Relaxed structures from a DFT study of these cases:
- the (001) surface of CuAl (C2/m)
- the (100) surface of CuAl (C2/m)
- the (110) surface of CuAl (C2/m)
- the (201) surface of CuAl (C2/m)
- the (111) surface of CuAl (C2/m)
- the (310) surface of CuAl (C2/m)

They can include metastable forms and reference structures, such as a clean host or a free molecule. Learned potentials proposed many of the starting structures, and made any amorphous part.

A slab (25 Al and 22 Cu atoms), relaxed in rev-vdW-DF2 with the first 7 atoms held:
47
Lattice="4.0851 0 0 -2.0425 11.4867 0 0 0 27" pbc="T T F"
Al 0 0.534 12.012
Cu 0 3.332 11.991
Al 0 5.775 11.952
Al 2.043 7.65 12.76
Cu 2.042 0.48 13.529
Al 2.042 3.279 13.509
Al 0 9.525 13.568
Al 2.043 6.725 6.029
Al 2.043 1.81 6.085
Cu 2.043 4.286 6.075
Al 0 8.578 6.567
Cu 0.001 1.453 7.521
Al 0.001 4.233 7.486
Al 2.043 10.496 7.452
Cu 2.043 8.098 8.214
Cu 2.043 2.968 8.428
Cu 2.043 5.494 8.358
Al 2.044 0.505 8.898
Cu 0.001 9.539 8.907
Al 0.001 6.824 8.973
Al 0 2.388 9.769
Al 2.043 9.526 10.452
Al 2.043 4.285 10.632
Cu 2.042 6.745 10.556
Cu 2.043 1.84 11.226
Cu 0 10.772 11.221
Cu 0 8.221 11.285
Cu 0 7.078 14.235
Cu 0 1.973 14.295
Cu 0 4.527 14.299
Al 2.043 11.015 14.888
Cu 2.042 8.555 14.965
Al 2.042 5.774 15.068
Al 2.043 1.425 15.751
Al -0.001 8.476 16.547
Al -0.001 3.308 16.623
Cu -0.001 5.761 16.613
Cu 0 0.845 17.093
Cu 2.042 9.806 17.162
Cu 2.041 7.201 17.307
Cu 2.043 2.36 18
Al 0 11.067 18.035
Al 2.042 4.803 18.068
Al -0.004 6.721 18.953
Al 0.001 2.004 19.436
Cu 2.042 11.014 19.445
Al 2.033 8.576 19.491

A slab (26 Al and 25 Cu atoms), relaxed in rev-vdW-DF2 with the first 9 atoms held:
51
Lattice="4.0851 0 0 -2.0425 11.4867 0 0 0 28" pbc="T T F"
Cu 2.042 6.721 12.722
Al 2.043 9.52 12.701
Al 2.042 4.279 12.76
Cu 2.043 1.848 13.415
Cu 0 10.77 13.44
Cu 0 8.205 13.466
Al 0 5.775 14.12
Al 0 0.534 14.18
Cu 0 3.332 14.159
Al 2.045 3.434 5.874
Al 0.002 5.23 6.718
Cu 0.001 7.703 6.804
Al 0.001 10.445 6.901
Cu 0.001 2.849 7.39
Cu 0.002 0.258 7.488
Cu 2.044 9.199 7.507
Al 2.044 6.736 7.991
Al 2.044 1.586 8.114
Cu 2.044 4.278 8.235
Al 0.001 8.579 8.999
Cu 0.002 1.493 9.719
Al 0.001 4.269 9.68
Al 2.044 10.509 9.745
Cu 2.043 5.534 10.439
Cu 2.043 8.079 10.434
Cu 2.044 2.963 10.511
Al 2.044 0.524 11.099
Al 0.001 6.764 11.215
Cu 0 9.565 11.197
Al 0.001 2.403 11.945
Al 2.042 7.65 14.936
Cu 2.042 0.487 15.684
Al 2.041 3.289 15.666
Al -0.003 9.528 15.782
Cu -0.001 1.973 16.445
Cu -0.001 4.519 16.441
Cu -0.002 7.089 16.37
Al 2.041 11.03 17.135
Al 2.04 5.783 17.2
Cu 2.04 8.559 17.162
Al 2.04 1.474 17.881
Cu -0.002 5.774 18.645
Al -0.003 8.466 18.768
Al -0.002 3.315 18.89
Cu -0.003 0.853 19.374
Cu 2.04 9.794 19.392
Cu 2.04 7.202 19.49
Al -0.003 11.093 19.98
Cu 2.04 2.348 20.077
Al 2.039 4.822 20.163
Al -0.003 6.617 21.007

A slab (24 Al and 25 Cu atoms), relaxed in rev-vdW-DF2 with the first 9 atoms held:
49
Lattice="4.0851 0 0 -2.0425 11.4867 0 0 0 27" pbc="T T F"
Al 2.042 4.279 12.012
Cu 2.042 6.721 11.973
Al 2.043 9.52 11.952
Cu 2.043 1.848 12.666
Cu 0 8.205 12.717
Cu 0 10.77 12.692
Al 0 0.534 13.431
Cu 0 3.332 13.411
Al 0 5.775 13.372
Cu 0.001 7.728 6.072
Al 0 5.244 6.227
Al 0.001 10.464 6.164
Cu 0.001 0.249 6.777
Cu 0 2.87 6.838
Cu 2.044 9.219 6.779
Al 2.043 1.606 7.325
Al 2.044 6.774 7.266
Cu 2.043 4.261 7.375
Al 0.001 8.598 8.263
Cu 0.001 1.479 8.986
Al 0.001 4.26 8.997
Al 2.043 10.506 9.024
Cu 2.043 2.954 9.736
Cu 2.044 5.528 9.669
Cu 2.044 8.077 9.694
Al 2.044 0.518 10.343
Al 0.001 6.758 10.459
Cu 0 9.557 10.464
Al 0 2.391 11.198
Al 2.042 7.663 14.185
Cu 2.042 0.497 14.919
Al 2.042 3.296 14.925
Al -0.002 9.536 15.04
Cu -0.001 7.1 15.647
Cu -0.001 1.977 15.689
Cu -0.001 4.526 15.715
Al 2.041 5.794 16.387
Cu 2.041 8.576 16.397
Al 2.042 11.035 16.359
Al 2.041 1.456 17.121
Cu -0.002 5.794 18.008
Al -0.001 3.28 18.117
Al -0.001 8.449 18.058
Cu 2.042 7.184 18.545
Cu -0.002 0.836 18.605
Cu 2.041 9.805 18.607
Al 2.041 4.811 19.156
Al -0.001 11.077 19.22
Cu 2.041 2.327 19.311

A slab (25 Al and 28 Cu atoms), relaxed in rev-vdW-DF2 with the first 7 atoms held:
53
Lattice="4.0851 0 0 -2.0425 11.4867 0 0 0 28" pbc="T T F"
Al 2.042 0.528 12.658
Al 0 6.774 12.717
Cu 0 9.573 12.697
Al 0 2.403 13.466
Cu 2.042 6.721 14.235
Al 2.043 9.52 14.214
Al 2.042 4.279 14.274
Cu 0.002 9.088 6.114
Cu 0.001 3.906 6.218
Cu 0.002 6.411 6.176
Al 2.044 7.848 6.629
Al 0 1.428 6.737
Cu 2.044 10.451 6.688
Al 2.043 3.329 7.341
Al 0.001 10.593 8.1
Al 0 5.232 8.331
Cu 0 7.719 8.3
Cu 0.001 0.248 9.027
Cu 0.001 2.826 9.037
Cu 2.043 9.209 9.03
Al 2.043 6.768 9.619
Al 2.043 1.532 9.694
Cu 2.043 4.297 9.656
Al 0 8.698 10.469
Al 0.001 4.282 11.219
Cu 0.001 1.477 11.265
Al 2.042 10.517 11.309
Cu 2.043 8.085 11.936
Cu 2.043 2.969 11.966
Cu 2.043 5.534 11.954
Cu 2.042 1.837 14.965
Cu 0 8.208 14.996
Cu 0 10.759 14.976
Al 0 5.776 15.622
Al 0 0.525 15.712
Cu 0 3.33 15.666
Al 2.042 7.596 16.462
Al 2.042 3.274 17.237
Cu 2.042 0.509 17.274
Al -0.001 9.525 17.313
Cu 0 1.981 17.894
Cu -0.001 4.558 17.904
Cu -0.001 7.084 17.901
Cu 2.042 8.574 18.631
Al 2.043 11.061 18.599
Al 2.042 5.701 18.831
Al 2.042 1.477 19.589
Al -0.003 3.379 20.195
Cu 0 5.842 20.242
Al -0.001 8.446 20.303
Cu 0 0.901 20.713
Cu 2.042 7.207 20.816
Cu 2.042 9.883 20.755

A slab (24 Al and 22 Cu atoms), relaxed in rev-vdW-DF2 with the first 8 atoms held:
46
Lattice="6.3682 0 0 -3.9283 7.6507 0 0 0 26" pbc="T T F"
Cu 2.946 1.754 11
Al 3.017 4.192 11.733
Al 1.25 0.058 11.763
Cu 0.721 2.633 12.097
Cu 1.696 6.337 12.095
Al 5.095 1.262 12.428
Al -0.6 4.779 12.458
Cu -0.529 7.217 13.191
Al 1.672 6.499 6.044
Cu 4.158 1.069 6.417
Al -0.238 2.608 6.398
Cu -0.638 5.115 6.426
Al 3.674 3.776 6.645
Al -1.904 7.205 6.635
Cu 2.054 2.002 7.391
Al 1.265 4.407 7.71
Cu -0.035 0.526 7.752
Cu 0.312 6.768 8.212
Al 4.314 1.581 8.851
Al -1.383 5.084 8.886
Cu 2.021 0.052 9.209
Cu 2.987 3.714 9.255
Al 0.711 2.193 9.548
Al 2.473 6.308 9.535
Cu 0.771 4.626 10.305
Cu -1.315 3.177 10.667
Al -0.119 7.007 10.673
Al 2.536 1.963 13.518
Cu -2.636 5.793 13.525
Cu 1.646 4.344 13.886
Al 1.706 6.777 14.643
Al -0.056 2.663 14.656
Cu -0.57 5.256 14.937
Cu 4.324 1.268 14.982
Al 3.8 3.886 15.306
Al -1.898 7.389 15.34
Cu 2.105 2.203 15.979
Cu 0.013 0.794 16.439
Al 1.152 4.563 16.481
Cu 0.363 6.969 16.8
Al -1.256 5.195 17.547
Al 4.321 1.765 17.557
Cu 2.187 0.25 17.773
Cu 3.056 3.855 17.765
Al 2.654 6.362 17.795
Al 0.748 2.471 18.148

A slab (25 Al and 27 Cu atoms), relaxed in rev-vdW-DF2 with the first 8 atoms held:
52
Lattice="6.3682 0 0 -3.9283 7.6507 0 0 0 28" pbc="T T F"
Al 0.711 2.179 12.096
Al 2.477 6.314 12.066
Cu 0.781 4.618 12.829
Cu -1.32 3.186 13.167
Al -0.1 7.011 13.167
Cu 2.946 1.754 13.505
Al 3.017 4.192 14.237
Al 1.25 0.058 14.267
Cu 0.462 2.605 6.154
Cu 1.506 6.09 6.169
Al -0.644 4.715 6.276
Al 5.135 0.943 6.356
Cu -0.597 7.08 7.093
Al 2.462 1.765 7.249
Cu -2.67 5.623 7.429
Cu 1.672 4.138 7.737
Al 1.679 6.594 8.544
Al -0.111 2.516 8.58
Cu 4.25 1.116 8.891
Cu -0.598 5.091 8.868
Al 3.761 3.692 9.124
Al -1.925 7.239 9.202
Cu 2.068 2.028 9.93
Cu -0.024 0.575 10.301
Al 1.211 4.404 10.283
Cu 0.32 6.795 10.675
Al 4.313 1.606 11.357
Al -1.388 5.094 11.362
Cu 2.03 0.042 11.723
Cu 2.99 3.73 11.741
Cu 0.737 2.641 14.593
Cu 1.698 6.329 14.611
Al 5.116 1.277 14.972
Al -0.586 4.765 14.976
Cu -0.52 7.227 15.658
Cu -2.617 5.796 16.032
Al 2.516 1.966 16.051
Cu 1.659 4.343 16.404
Al 1.724 6.782 17.131
Al -0.034 2.679 17.21
Cu -0.523 5.255 17.442
Cu 4.325 1.279 17.466
Al 3.838 3.855 17.754
Al -1.88 7.427 17.79
Cu 2.055 2.233 18.596
Cu 0.03 0.748 18.905
Al 1.265 4.605 19.085
Cu 0.397 6.941 19.242
Al -1.406 5.426 19.978
Al 4.371 1.655 20.056
Cu 2.222 0.28 20.165
Cu 3.266 3.766 20.18

A slab (25 Al and 23 Cu atoms), relaxed in rev-vdW-DF2 with the first 8 atoms held:
48
Lattice="6.3682 0 0 -3.9283 7.6507 0 0 0 27" pbc="T T F"
Al 2.477 6.314 11.733
Al 0.711 2.179 11.763
Cu 0.781 4.618 12.495
Cu -1.32 3.186 12.833
Al -0.1 7.011 12.833
Cu 2.946 1.754 13.171
Al 1.25 0.058 13.933
Al 3.017 4.192 13.903
Al 4.901 1.388 6.166
Al -0.927 4.056 6.215
Cu -0.578 7.125 6.79
Al 2.228 1.765 6.949
Cu -2.67 5.605 7.128
Cu 1.596 4.178 7.417
Al 1.648 6.682 7.958
Al -0.064 2.506 8.369
Cu -0.578 5.111 8.504
Cu 4.23 1.134 8.619
Al 3.736 3.672 8.748
Al -1.958 7.231 8.855
Cu 2.085 2.007 9.649
Al 1.243 4.45 9.94
Cu -0.033 0.538 9.973
Cu 0.331 6.788 10.287
Al -1.371 5.094 11.024
Al 4.336 1.591 11.059
Cu 2.034 0.034 11.387
Cu 2.998 3.733 11.402
Cu 0.73 2.638 14.264
Cu 1.694 6.337 14.279
Al 5.099 1.277 14.642
Al -0.608 4.78 14.607
Cu -0.532 7.234 15.379
Al 2.484 1.921 15.726
Cu -2.608 5.833 15.693
Cu 1.643 4.364 16.017
Al 1.757 6.791 16.811
Al -0.009 2.699 16.918
Cu -0.503 5.238 17.047
Cu 4.305 1.26 17.163
Al 3.792 3.865 17.297
Al -1.848 7.34 17.708
Cu 2.131 2.193 18.249
Cu 0.029 0.766 18.538
Al 1.499 4.606 18.717
Cu 0.377 6.897 18.876
Al 4.652 2.314 19.452
Al -1.173 4.981 19.5

A slab (21 Al and 23 Cu atoms), relaxed in rev-vdW-DF2 with the first 8 atoms held:
44
Lattice="6.3682 0 0 -3.9283 7.6507 0 0 0 26" pbc="T T F"
Al 0.711 2.179 11
Al 2.477 6.314 10.97
Cu 0.781 4.618 11.733
Cu -1.32 3.186 12.071
Al -0.1 7.011 12.071
Cu 2.946 1.754 12.409
Al 3.017 4.192 13.141
Al 1.25 0.058 13.171
Al 2.399 1.839 6.233
Cu -0.665 7.135 6.158
Cu -2.697 5.603 6.509
Cu 1.66 4.146 6.717
Al 1.578 6.654 7.214
Al -0.073 2.532 7.46
Cu -0.558 5.092 7.697
Cu 4.269 1.15 7.766
Al 3.794 3.639 8.027
Al -1.928 7.228 8.169
Cu 2.094 1.999 8.936
Cu -0.03 0.56 9.168
Al 1.239 4.431 9.176
Cu 0.335 6.801 9.541
Al -1.366 5.086 10.236
Al 4.33 1.593 10.261
Cu 2.025 0.031 10.654
Cu 3.002 3.736 10.654
Cu 0.727 2.636 13.487
Cu 1.702 6.34 13.488
Al 5.095 1.285 13.904
Al -0.602 4.778 13.881
Cu -0.534 7.221 14.6
Al 2.491 1.94 14.964
Cu -2.609 5.812 14.973
Cu 1.635 4.372 15.207
Al 1.73 6.796 15.972
Al -0.066 2.733 16.113
Cu 4.288 1.28 16.444
Cu -0.539 5.223 16.375
Al 3.803 3.84 16.681
Al -1.777 7.368 16.927
Cu 2.07 2.227 17.421
Cu 0.058 0.77 17.633
Al 1.33 4.533 17.908
Cu 0.466 6.888 17.983

A slab (26 Al and 26 Cu atoms), relaxed in rev-vdW-DF2 with the first 8 atoms held:
52
Lattice="6.3682 0 0 -3.9283 7.6507 0 0 0 28" pbc="T T F"
Cu 0.328 6.805 12.071
Al 4.327 1.593 12.803
Al -1.368 5.109 12.833
Cu 2.031 0.034 13.167
Cu 3.007 3.738 13.165
Al 0.711 2.179 13.529
Al 2.477 6.314 13.499
Cu 0.781 4.618 14.261
Al -0.141 7.05 5.919
Cu 2.881 1.589 6.408
Cu -1.533 3.036 6.371
Al 2.682 4.071 6.84
Al -2.716 7.588 7.089
Cu 0.692 2.493 7.421
Cu 1.636 6.238 7.428
Al -0.404 4.751 7.608
Al 5.087 1.061 7.784
Cu -0.545 7.072 8.62
Cu -2.611 5.591 8.753
Al 2.516 1.828 8.865
Cu 1.658 4.22 9.209
Al -0.067 2.514 9.925
Al 1.724 6.649 9.919
Cu 4.307 1.143 10.338
Cu -0.586 5.08 10.259
Al 3.781 3.724 10.593
Al -1.932 7.216 10.649
Cu 2.091 2.021 11.411
Cu -0.006 0.586 11.733
Al 1.209 4.415 11.718
Cu -1.325 3.186 14.599
Al -0.099 7.008 14.613
Cu 2.947 1.751 14.921
Al 1.257 0.048 15.739
Al 3.042 4.206 15.682
Cu 0.731 2.629 15.994
Cu 1.696 6.343 16.072
Al 5.104 1.258 16.406
Al -0.614 4.774 16.412
Cu -0.549 7.203 17.122
Al 2.522 1.945 17.466
Cu -2.648 5.832 17.58
Cu 1.654 4.351 17.712
Al -0.05 2.711 18.547
Al 1.514 6.672 18.723
Cu 4.346 1.279 18.91
Cu -0.527 5.185 18.904
Al 3.825 3.834 19.243
Al -1.573 7.353 19.491
Cu 2.156 2.184 19.923
Cu 0.203 0.737 19.96
Al 1.25 4.372 20.413

A slab (24 Al and 24 Cu atoms), relaxed in rev-vdW-DF2 with the first 8 atoms held:
48
Lattice="6.3682 0 0 -3.9283 7.6507 0 0 0 27" pbc="T T F"
Cu 0.328 6.805 11.733
Al 4.327 1.593 12.465
Al -1.368 5.109 12.495
Cu 2.031 0.034 12.829
Cu 3.007 3.738 12.827
Al 0.711 2.179 13.191
Al 2.477 6.314 13.161
Cu 0.781 4.618 13.923
Cu 2.883 1.471 6.271
Al 2.999 3.89 6.713
Al -2.845 7.589 6.902
Cu 0.714 2.514 7.091
Cu 1.547 6.096 7.134
Al 5.042 1.155 7.36
Al -0.566 4.606 7.351
Cu -0.587 7.091 8.061
Cu -2.64 5.569 8.434
Al 2.494 1.809 8.611
Cu 1.642 4.182 8.919
Al 1.694 6.654 9.546
Al -0.091 2.507 9.573
Cu -0.584 5.116 9.914
Cu 4.31 1.115 9.989
Al 3.793 3.717 10.277
Al -1.913 7.219 10.273
Cu 2.073 2.024 11.077
Cu -0.006 0.577 11.38
Al 1.196 4.414 11.392
Cu -1.324 3.194 14.276
Al -0.086 7.008 14.263
Cu 2.965 1.749 14.578
Al 1.246 0.054 15.379
Al 3.023 4.203 15.382
Cu 0.729 2.657 15.668
Cu 1.694 6.307 15.742
Al 5.13 1.264 16.081
Al -0.583 4.769 16.11
Cu -0.531 7.24 16.737
Al 2.546 1.962 17.045
Cu -2.618 5.853 17.221
Cu 1.698 4.331 17.596
Al -0.003 2.616 18.296
Al 1.677 6.817 18.305
Cu -0.436 5.327 18.522
Cu 4.326 1.258 18.564
Al 3.956 3.834 18.754
Al -1.888 7.533 18.943
Cu 2.157 2.3 19.385

A slab (28 Al and 29 Cu atoms), relaxed in rev-vdW-DF2 with the first 13 atoms held:
57
Lattice="6.9136 0 0 -3.4543 7.8739 0 0 0 28" pbc="T T F"
Al 2.127 3.7 11.748
Al 3.472 1.146 11.835
Al 1.362 6.465 11.922
Cu -1.113 6.751 12.276
Cu -0.094 4.338 12.539
Al -0.795 1.903 12.773
Cu 3.474 7.43 13.117
Al 4.284 5.083 13.462
Cu 3.583 2.648 13.696
Cu 4.602 0.235 13.959
Al 2.127 0.521 14.313
Al 0.017 5.84 14.4
Al 1.362 3.286 14.487
Cu 0.133 4.162 6.19
Cu 1.105 1.879 6.41
Al 3.504 7.454 6.54
Al 5.59 2.155 6.65
Al -2.101 4.955 6.767
Cu 2.365 5.285 7.119
Cu 3.315 2.812 7.31
Al 2.691 0.407 7.541
Cu 0.02 5.943 7.927
Al 0.936 3.595 8.374
Cu 0.128 1.084 8.631
Cu -2.287 6.631 8.864
Al 2.125 6.873 9.096
Al 3.533 4.313 9.222
Al 4.803 1.761 9.325
Cu 2.342 2.05 9.742
Cu -0.091 7.529 9.943
Al -0.786 5.091 10.179
Cu 0.017 2.743 10.561
Al 0.829 0.383 10.918
Cu 3.577 5.813 11.13
Cu 4.611 3.418 11.378
Cu -1.122 3.569 14.857
Cu -0.088 1.174 15.104
Al 2.66 6.603 15.317
Cu 3.471 4.243 15.674
Al 4.274 1.895 16.056
Cu 0.126 7.331 16.292
Cu 1.147 4.936 16.492
Al -1.314 5.225 16.91
Al -0.044 2.673 17.013
Al 1.364 0.114 17.14
Cu 5.776 0.356 17.371
Cu 3.361 5.902 17.603
Al 2.552 3.392 17.861
Cu 3.468 1.044 18.308
Al 0.798 6.58 18.694
Cu 0.173 4.175 18.924
Cu 1.123 1.702 19.116
Al 5.589 2.031 19.468
Al -2.102 4.833 19.586
Al 3.445 7.406 19.695
Cu 2.384 5.107 19.824
Cu 3.356 2.826 20.046

A slab (28 Al and 27 Cu atoms), relaxed in rev-vdW-DF2 with the first 13 atoms held:
55
Lattice="6.9136 0 0 -3.4543 7.8739 0 0 0 27" pbc="T T F"
Al 2.127 3.7 11.485
Al 3.472 1.146 11.572
Al 1.362 6.465 11.659
Cu -1.113 6.751 12.013
Cu -0.094 4.338 12.276
Al -0.795 1.903 12.51
Cu 3.474 7.43 12.855
Al 4.284 5.083 13.199
Cu 3.583 2.648 13.433
Cu 4.602 0.235 13.696
Al 2.127 0.521 14.05
Al 0.017 5.84 14.137
Al 1.362 3.286 14.224
Cu 1.129 1.745 6.186
Al 3.645 7.34 6.244
Al 5.574 1.963 6.473
Al -1.934 4.75 6.714
Cu 2.488 5.262 6.926
Cu 3.335 2.781 7.082
Al 2.818 0.352 7.249
Cu 0.072 5.893 7.697
Al 0.828 3.568 7.848
Cu 0.116 1.071 8.392
Cu -2.274 6.636 8.592
Al 2.126 6.904 8.796
Al 3.44 4.285 9.021
Al 4.789 1.763 9.131
Cu 2.298 2.04 9.443
Cu -0.099 7.514 9.701
Al -0.805 5.082 9.909
Cu 0.028 2.77 10.257
Al 0.833 0.395 10.671
Cu 3.582 5.824 10.866
Cu 4.623 3.428 11.154
Cu -1.134 3.558 14.556
Cu -0.093 1.162 14.844
Al 2.656 6.59 15.039
Cu 3.462 4.216 15.453
Al 4.294 1.904 15.801
Cu 0.133 7.345 16.008
Cu 1.191 4.946 16.267
Al -1.299 5.222 16.579
Al 0.05 2.701 16.688
Al 1.363 0.081 16.914
Cu 5.763 0.349 17.117
Cu 3.373 5.914 17.317
Al 2.661 3.417 17.862
Cu 3.419 1.092 18.012
Al 0.672 6.633 18.461
Cu 0.155 4.204 18.627
Cu 1.001 1.723 18.784
Al 5.424 2.235 18.996
Al -2.085 5.022 19.237
Cu 2.36 5.24 19.524
Al 3.304 7.519 19.466

A slab (28 Al and 25 Cu atoms), relaxed in rev-vdW-DF2 with the first 13 atoms held:
53
Lattice="6.9136 0 0 -3.4543 7.8739 0 0 0 27" pbc="T T F"
Al 2.127 3.7 11.131
Al 3.472 1.146 11.218
Al 1.362 6.465 11.305
Cu -1.113 6.751 11.659
Cu -0.094 4.338 11.922
Al -0.795 1.903 12.156
Cu 3.474 7.43 12.5
Al 4.284 5.083 12.845
Cu 3.583 2.648 13.079
Cu 4.602 0.235 13.342
Al 2.127 0.521 13.696
Al 0.017 5.84 13.783
Al 1.362 3.286 13.87
Al 3.388 7.354 5.932
Al 5.434 1.777 6.109
Al -1.899 4.645 6.401
Cu 2.492 5.197 6.628
Cu 3.34 2.775 6.806
Al 2.642 0.43 6.954
Cu 0.08 5.907 7.316
Al 0.794 3.516 7.455
Cu 0.16 1.095 7.907
Cu -2.291 6.597 8.166
Al 2.119 6.883 8.496
Al 3.447 4.28 8.704
Al 4.812 1.744 8.806
Cu 2.293 2.043 9.093
Cu -0.117 7.506 9.354
Al -0.783 5.078 9.535
Cu 0.028 2.759 9.897
Al 0.818 0.383 10.268
Cu 3.588 5.833 10.521
Cu 4.633 3.43 10.808
Cu -1.144 3.556 14.193
Cu -0.099 1.154 14.48
Al 2.671 6.604 14.733
Cu 3.461 4.228 15.104
Al 4.273 1.908 15.466
Cu 0.152 7.355 15.646
Cu 1.196 4.943 15.907
Al -1.323 5.242 16.195
Al 0.042 2.707 16.297
Al 1.369 0.104 16.503
Cu 5.78 0.389 16.837
Cu 3.33 5.892 17.094
Al 2.696 3.471 17.546
Cu 3.408 1.079 17.685
Al 0.845 6.556 18.046
Cu 0.149 4.211 18.195
Cu 0.997 1.79 18.372
Al 5.388 2.342 18.599
Al -1.946 5.207 18.891
Al 3.564 7.506 19.069

A slab (27 Al and 30 Cu atoms), relaxed in rev-vdW-DF2 with the first 11 atoms held:
57
Lattice="6.9136 0 0 -3.4543 7.8739 0 0 0 28" pbc="T T F"
Cu 0.015 2.735 11.972
Al 0.825 0.389 12.316
Cu 3.583 5.827 12.551
Cu 4.602 3.414 12.813
Al 2.127 3.7 13.168
Al 3.472 1.146 13.255
Al 1.362 6.465 13.342
Cu -1.113 6.751 13.696
Cu -0.094 4.338 13.959
Al -0.795 1.903 14.193
Cu 3.474 7.43 14.537
Cu 5.7 0.451 6.256
Al 2.597 3.496 6.422
Cu 2.876 5.866 6.354
Cu 3.484 1.241 6.898
Al 0.629 6.714 7.103
Cu 0.28 4.263 7.41
Cu 1.154 1.918 7.696
Al 5.624 2.277 7.908
Al -2.109 4.913 7.916
Al -3.19 7.484 7.954
Cu 2.356 5.273 8.716
Cu 3.364 2.856 8.839
Al 2.664 0.418 9.073
Cu -0.017 5.908 9.39
Al 0.842 3.545 9.746
Cu 0.128 1.098 9.964
Cu -2.343 6.56 10.183
Al 2.121 6.922 10.587
Al 4.827 1.781 10.727
Al 3.504 4.323 10.695
Cu 2.352 2.057 11.15
Cu -0.118 7.514 11.391
Al -0.816 5.083 11.615
Al 4.305 5.082 14.895
Cu 3.607 2.651 15.118
Cu 4.591 0.235 15.359
Al 2.116 0.511 15.784
Al -0.015 5.843 15.814
Al 1.367 3.243 15.922
Cu -1.082 3.607 16.327
Cu -0.098 1.194 16.546
Al 2.647 6.621 16.764
Cu 3.504 4.257 17.119
Al 4.279 1.873 17.436
Cu 0.126 7.309 17.672
Cu 1.132 4.892 17.793
Al 1.32 0.015 18.599
Al -0.238 2.681 18.558
Al -1.316 5.253 18.594
Cu 5.789 0.372 18.815
Cu 3.208 5.901 19.099
Al 2.862 3.451 19.406
Cu 3.459 1.049 19.611
Al 0.892 6.669 20.089
Cu 0.614 4.299 20.155
Cu 1.244 1.841 20.253

A slab (27 Al and 28 Cu atoms), relaxed in rev-vdW-DF2 with the first 11 atoms held:
55
Lattice="6.9136 0 0 -3.4543 7.8739 0 0 0 27" pbc="T T F"
Cu 0.015 2.735 11.709
Al 0.825 0.389 12.054
Cu 3.583 5.827 12.288
Cu 4.602 3.414 12.551
Al 2.127 3.7 12.905
Al 3.472 1.146 12.992
Al 1.362 6.465 13.079
Cu -1.113 6.751 13.433
Cu -0.094 4.338 13.696
Al -0.795 1.903 13.931
Cu 3.474 7.43 14.275
Al 2.603 3.442 6.118
Cu 2.975 5.771 6.136
Cu 3.509 1.208 6.685
Al 0.872 6.828 6.937
Cu 0.333 4.301 7.148
Cu 1.178 1.954 7.485
Al 5.646 2.225 7.584
Al -3.281 7.575 7.603
Al -2.056 4.943 7.691
Cu 2.385 5.291 8.478
Cu 3.394 2.867 8.556
Al 2.63 0.396 8.81
Cu -0.023 5.905 9.125
Al 0.85 3.564 9.494
Cu 0.123 1.098 9.702
Cu -2.361 6.564 9.906
Al 2.116 6.936 10.321
Al 3.522 4.316 10.432
Al 4.823 1.791 10.458
Cu 2.35 2.056 10.878
Cu -0.123 7.514 11.132
Al -0.822 5.091 11.354
Al 4.311 5.074 14.63
Cu 3.613 2.651 14.853
Cu 4.593 0.235 15.106
Al 2.12 0.501 15.526
Al -0.033 5.849 15.553
Al 1.374 3.229 15.665
Cu -1.063 3.601 16.079
Cu -0.093 1.193 16.281
Al 2.64 6.601 16.49
Cu 3.513 4.261 16.859
Al 4.314 1.896 17.174
Cu 0.096 7.299 17.429
Cu 1.105 4.874 17.506
Al -1.368 5.222 18.294
Al 1.299 0.067 18.401
Al -0.141 2.59 18.381
Cu 5.766 0.339 18.499
Cu 3.157 5.865 18.835
Al 2.618 3.337 19.047
Cu 3.436 1.084 19.301
Cu 0.516 4.394 19.849
Al 0.888 6.723 19.865

A slab (27 Al and 26 Cu atoms), relaxed in rev-vdW-DF2 with the first 11 atoms held:
53
Lattice="6.9136 0 0 -3.4543 7.8739 0 0 0 27" pbc="T T F"
Cu 0.015 2.735 11.475
Al 0.825 0.389 11.819
Cu 3.583 5.827 12.054
Cu 4.602 3.414 12.316
Al 2.127 3.7 12.671
Al 3.472 1.146 12.758
Al 1.362 6.465 12.845
Cu -1.113 6.751 13.199
Cu -0.094 4.338 13.462
Al -0.795 1.903 13.696
Cu 3.474 7.43 14.04
Al 2.497 3.567 6.089
Cu 3.464 1.231 6.413
Al 0.823 6.812 6.673
Cu 0.226 4.273 6.916
Cu 1.111 1.875 7.235
Al 5.605 2.191 7.315
Al 3.518 7.493 7.436
Al -2.043 4.903 7.691
Cu 2.413 5.317 7.976
Cu 3.386 2.819 8.36
Al 2.599 0.378 8.548
Cu 0.022 5.897 8.91
Al 0.876 3.552 9.227
Cu 0.133 1.09 9.496
Cu -2.322 6.587 9.754
Al 2.125 6.908 10.038
Al 4.831 1.792 10.226
Al 3.481 4.342 10.176
Cu 2.351 2.056 10.662
Cu -0.099 7.518 10.889
Al -0.804 5.075 11.118
Al 4.292 5.09 14.397
Cu 3.588 2.647 14.626
Cu 4.592 0.236 14.853
Al 2.113 0.499 15.29
Al 0.009 5.824 15.339
Al 1.364 3.257 15.478
Cu -1.103 3.578 15.76
Cu -0.103 1.201 16.019
Al 2.613 6.614 16.288
Cu 3.467 4.268 16.605
Al 4.344 1.913 16.967
Cu 0.103 7.346 17.156
Cu 1.077 4.849 17.54
Al -1.382 5.262 17.824
Al -0.031 2.673 18.079
Al 1.338 0.101 18.2
Cu 5.832 0.416 18.28
Cu 3.262 5.892 18.599
Al 2.665 3.352 18.842
Cu 3.48 1.06 19.102
Al 0.993 6.598 19.427
